Relaxed structures from a DFT study of Ru(cyclo[CH2CHCHCHCHCH]) adsorbed on Ru(0001)

They can include metastable forms and reference structures, such as a clean host or a free molecule. Learned potentials proposed many of the starting structures, and made any amorphous part.

A slab (C6H7Ru65), relaxed in rev-vdW-DF2 with the first 32 atoms held:
78
Lattice="10.8425 0 0 -5.4212 9.3898 0 0 0 25" pbc="T T F"
Ru 0 1.565 6
Ru 2.711 1.565 6
Ru 5.421 1.565 6
Ru 8.132 1.565 6
Ru -1.355 3.912 6
Ru 1.355 3.912 6
Ru 4.066 3.912 6
Ru 6.777 3.912 6
Ru -2.711 6.26 6
Ru 0 6.26 6
Ru 2.711 6.26 6
Ru 5.421 6.26 6
Ru -4.066 8.607 6
Ru -1.355 8.607 6
Ru 1.355 8.607 6
Ru 4.066 8.607 6
Ru 1.355 0.783 8.138
Ru 4.066 0.783 8.138
Ru 6.777 0.783 8.138
Ru 9.487 0.783 8.138
Ru 0 3.13 8.138
Ru 2.711 3.13 8.138
Ru 5.421 3.13 8.138
Ru 8.132 3.13 8.138
Ru -1.355 5.477 8.138
Ru 1.355 5.477 8.138
Ru 4.066 5.477 8.138
Ru 6.777 5.477 8.138
Ru -2.711 7.825 8.138
Ru 0 7.825 8.138
Ru 2.711 7.825 8.138
Ru 5.421 7.825 8.138
Ru 0.006 1.573 10.264
Ru 2.717 1.561 10.264
Ru 5.425 1.563 10.266
Ru 8.139 1.562 10.281
Ru -1.341 3.906 10.262
Ru 1.363 3.911 10.284
Ru 4.071 3.909 10.283
Ru 6.775 3.907 10.259
Ru -2.707 6.254 10.267
Ru 0.006 6.257 10.262
Ru 2.715 6.252 10.283
Ru 5.428 6.256 10.264
Ru -4.062 8.604 10.265
Ru -1.351 8.605 10.267
Ru 1.361 8.602 10.264
Ru 4.063 8.598 10.259
Ru 1.351 0.783 12.334
Ru 4.076 0.778 12.334
Ru 0.013 3.134 12.348
Ru 2.709 3.116 12.335
Ru 5.422 3.128 12.341
Ru -1.356 5.477 12.334
Ru 1.349 5.479 12.335
Ru 4.077 5.483 12.337
Ru 6.783 5.469 12.334
Ru -2.707 7.822 12.327
Ru 0 7.831 12.333
Ru 2.713 7.815 12.339
Ru 5.414 7.83 12.332
Ru 6.659 0.713 12.365
Ru 9.606 0.706 12.37
Ru 8.128 3.277 12.377
Ru 8.194 1.593 14.172
H 10.415 0.37 15.727
H 8.353 4.122 15.738
H 6.162 2.944 15.848
H 2.824 8.54 15.837
C 9.496 0.934 15.898
C 8.337 3.044 15.904
C 8.277 0.233 15.981
H 6.097 0.439 15.993
C 7.052 0.964 16.016
C 7.092 2.39 15.988
H -0.364 2.847 16
C -1.257 2.355 16.412
H -1.172 2.399 17.521

A slab (C6H7Ru65), relaxed in rev-vdW-DF2 with the first 32 atoms held:
78
Lattice="10.8425 0 0 -5.4212 9.3898 0 0 0 25" pbc="T T F"
Ru 0 1.565 6
Ru 2.711 1.565 6
Ru 5.421 1.565 6
Ru 8.132 1.565 6
Ru -1.355 3.912 6
Ru 1.355 3.912 6
Ru 4.066 3.912 6
Ru 6.777 3.912 6
Ru -2.711 6.26 6
Ru 0 6.26 6
Ru 2.711 6.26 6
Ru 5.421 6.26 6
Ru -4.066 8.607 6
Ru -1.355 8.607 6
Ru 1.355 8.607 6
Ru 4.066 8.607 6
Ru 1.355 0.783 8.138
Ru 4.066 0.783 8.138
Ru 6.777 0.783 8.138
Ru 9.487 0.783 8.138
Ru 0 3.13 8.138
Ru 2.711 3.13 8.138
Ru 5.421 3.13 8.138
Ru 8.132 3.13 8.138
Ru -1.355 5.477 8.138
Ru 1.355 5.477 8.138
Ru 4.066 5.477 8.138
Ru 6.777 5.477 8.138
Ru -2.711 7.825 8.138
Ru 0 7.825 8.138
Ru 2.711 7.825 8.138
Ru 5.421 7.825 8.138
Ru 0.005 1.557 10.283
Ru 2.717 1.561 10.264
Ru 5.425 1.559 10.267
Ru 8.137 1.562 10.262
Ru -1.35 3.907 10.264
Ru 1.353 3.903 10.259
Ru 4.069 3.909 10.265
Ru 6.781 3.91 10.267
Ru -2.707 6.258 10.266
Ru 0.007 6.257 10.281
Ru 2.716 6.267 10.264
Ru 5.427 6.255 10.264
Ru -4.061 8.604 10.283
Ru -1.357 8.602 10.26
Ru 1.369 8.601 10.261
Ru 4.074 8.605 10.284
Ru 1.367 0.788 12.337
Ru 4.072 0.775 12.334
Ru 6.776 0.782 12.334
Ru 9.481 0.785 12.335
Ru 0.002 3.119 12.339
Ru 2.703 3.135 12.332
Ru 5.425 3.127 12.327
Ru 8.132 3.136 12.332
Ru 4.061 5.478 12.335
Ru 6.786 5.473 12.334
Ru -2.71 7.823 12.341
Ru 2.723 7.829 12.348
Ru 5.42 7.811 12.335
Ru -1.473 5.408 12.365
Ru 1.473 5.401 12.37
Ru -0.003 7.972 12.376
Ru 0.059 6.289 14.172
H 2.26 5.033 15.729
H 0.262 8.821 15.731
H 0.069 3.852 15.845
H -1.948 7.681 15.845
C 1.351 5.614 15.898
C 0.228 7.743 15.901
C 0.12 4.934 15.984
H -2.056 5.178 15.998
C -1.092 5.686 16.019
C -1.028 7.111 15.986
H 2.366 7.51 15.995
C 1.465 7.034 16.408
H 1.552 7.079 17.517

A slab (C6H7Ru65), relaxed in rev-vdW-DF2 with the first 32 atoms held:
78
Lattice="10.8425 0 0 -5.4212 9.3898 0 0 0 25" pbc="T T F"
Ru 0 1.565 6
Ru 2.711 1.565 6
Ru 5.421 1.565 6
Ru 8.132 1.565 6
Ru -1.355 3.912 6
Ru 1.355 3.912 6
Ru 4.066 3.912 6
Ru 6.777 3.912 6
Ru -2.711 6.26 6
Ru 0 6.26 6
Ru 2.711 6.26 6
Ru 5.421 6.26 6
Ru -4.066 8.607 6
Ru -1.355 8.607 6
Ru 1.355 8.607 6
Ru 4.066 8.607 6
Ru 1.355 0.783 8.138
Ru 4.066 0.783 8.138
Ru 6.777 0.783 8.138
Ru 9.487 0.783 8.138
Ru 0 3.13 8.138
Ru 2.711 3.13 8.138
Ru 5.421 3.13 8.138
Ru 8.132 3.13 8.138
Ru -1.355 5.477 8.138
Ru 1.355 5.477 8.138
Ru 4.066 5.477 8.138
Ru 6.777 5.477 8.138
Ru -2.711 7.825 8.138
Ru 0 7.825 8.138
Ru 2.711 7.825 8.138
Ru 5.421 7.825 8.138
Ru 0.007 1.565 10.268
Ru 2.717 1.561 10.264
Ru 5.425 1.571 10.262
Ru 8.138 1.561 10.281
Ru -1.34 3.907 10.257
Ru 1.366 3.912 10.284
Ru 4.073 3.908 10.283
Ru 6.774 3.906 10.262
Ru -2.705 6.253 10.267
Ru 0.006 6.257 10.261
Ru 2.717 6.251 10.284
Ru 5.428 6.257 10.264
Ru -4.059 8.604 10.265
Ru -1.347 8.606 10.267
Ru 1.368 8.598 10.258
Ru 4.069 8.601 10.268
Ru 1.346 0.781 12.333
Ru 4.07 0.78 12.335
Ru 0.011 3.133 12.339
Ru 2.715 3.117 12.335
Ru -1.356 5.472 12.332
Ru 1.349 5.481 12.337
Ru 4.08 5.48 12.335
Ru 6.78 5.475 12.336
Ru -2.706 7.822 12.327
Ru 0.005 7.828 12.332
Ru 2.713 7.814 12.339
Ru 5.418 7.833 12.333
Ru 6.654 0.698 12.374
Ru 9.596 0.718 12.36
Ru 5.423 3.129 12.352
Ru 8.145 3.278 12.374
Ru 8.059 1.609 14.171
H 5.774 0.515 15.74
H 8.036 4.15 15.723
H -0.682 2.856 15.835
C 6.722 1.03 15.906
C 7.993 3.073 15.895
H 2.451 8.571 15.851
C 7.901 0.264 15.989
H 10.089 0.351 15.995
C 9.164 0.927 16.017
C 9.202 2.354 15.979
H 5.845 2.994 16
C 6.711 2.456 16.412
H 6.632 2.51 17.521

A slab (C6H7Ru65), relaxed in rev-vdW-DF2 with the first 32 atoms held:
78
Lattice="10.8425 0 0 -5.4212 9.3898 0 0 0 25" pbc="T T F"
Ru 0 1.565 6
Ru 2.711 1.565 6
Ru 5.421 1.565 6
Ru 8.132 1.565 6
Ru -1.355 3.912 6
Ru 1.355 3.912 6
Ru 4.066 3.912 6
Ru 6.777 3.912 6
Ru -2.711 6.26 6
Ru 0 6.26 6
Ru 2.711 6.26 6
Ru 5.421 6.26 6
Ru -4.066 8.607 6
Ru -1.355 8.607 6
Ru 1.355 8.607 6
Ru 4.066 8.607 6
Ru 1.355 0.783 8.138
Ru 4.066 0.783 8.138
Ru 6.777 0.783 8.138
Ru 9.487 0.783 8.138
Ru 0 3.13 8.138
Ru 2.711 3.13 8.138
Ru 5.421 3.13 8.138
Ru 8.132 3.13 8.138
Ru -1.355 5.477 8.138
Ru 1.355 5.477 8.138
Ru 4.066 5.477 8.138
Ru 6.777 5.477 8.138
Ru -2.711 7.825 8.138
Ru 0 7.825 8.138
Ru 2.711 7.825 8.138
Ru 5.421 7.825 8.138
Ru 2.709 6.263 10.24
Ru 5.443 6.264 10.236
Ru 0.002 1.563 10.275
Ru 2.719 1.563 10.268
Ru 5.421 1.558 10.272
Ru 8.137 1.556 10.261
Ru -1.352 3.911 10.259
Ru 1.36 3.909 10.269
Ru 4.071 3.907 10.278
Ru 6.772 3.913 10.273
Ru -2.697 6.255 10.281
Ru 0.009 6.255 10.279
Ru -4.062 8.604 10.268
Ru -1.362 8.602 10.282
Ru 1.362 8.602 10.257
Ru 4.06 8.602 10.268
Ru 1.364 0.802 12.333
Ru 4.072 0.772 12.336
Ru 6.763 0.822 12.324
Ru 9.499 0.788 12.324
Ru -0.024 3.095 12.331
Ru 8.121 3.129 12.335
Ru -1.394 5.456 12.323
Ru 6.787 5.475 12.341
Ru 4.111 5.614 12.332
Ru -2.724 7.819 12.334
Ru -0.025 7.847 12.348
Ru 5.429 7.82 12.321
Ru 2.584 3.043 12.385
Ru 5.53 3.053 12.387
Ru 1.325 5.447 12.405
Ru 2.739 7.81 12.412
Ru 3.954 4.196 14.091
C 1.284 7.018 14.324
H 0.338 7.634 14.365
C 1.105 5.61 14.597
C 2.521 7.715 14.592
H 0.082 5.282 14.808
H 2.384 8.778 14.831
H 4.573 7.281 15.184
C 2.166 4.889 15.306
C 3.543 7.039 15.502
C 3.371 5.542 15.676
H 1.865 3.962 15.805
H 3.924 5.119 16.528
H 3.436 7.498 16.509
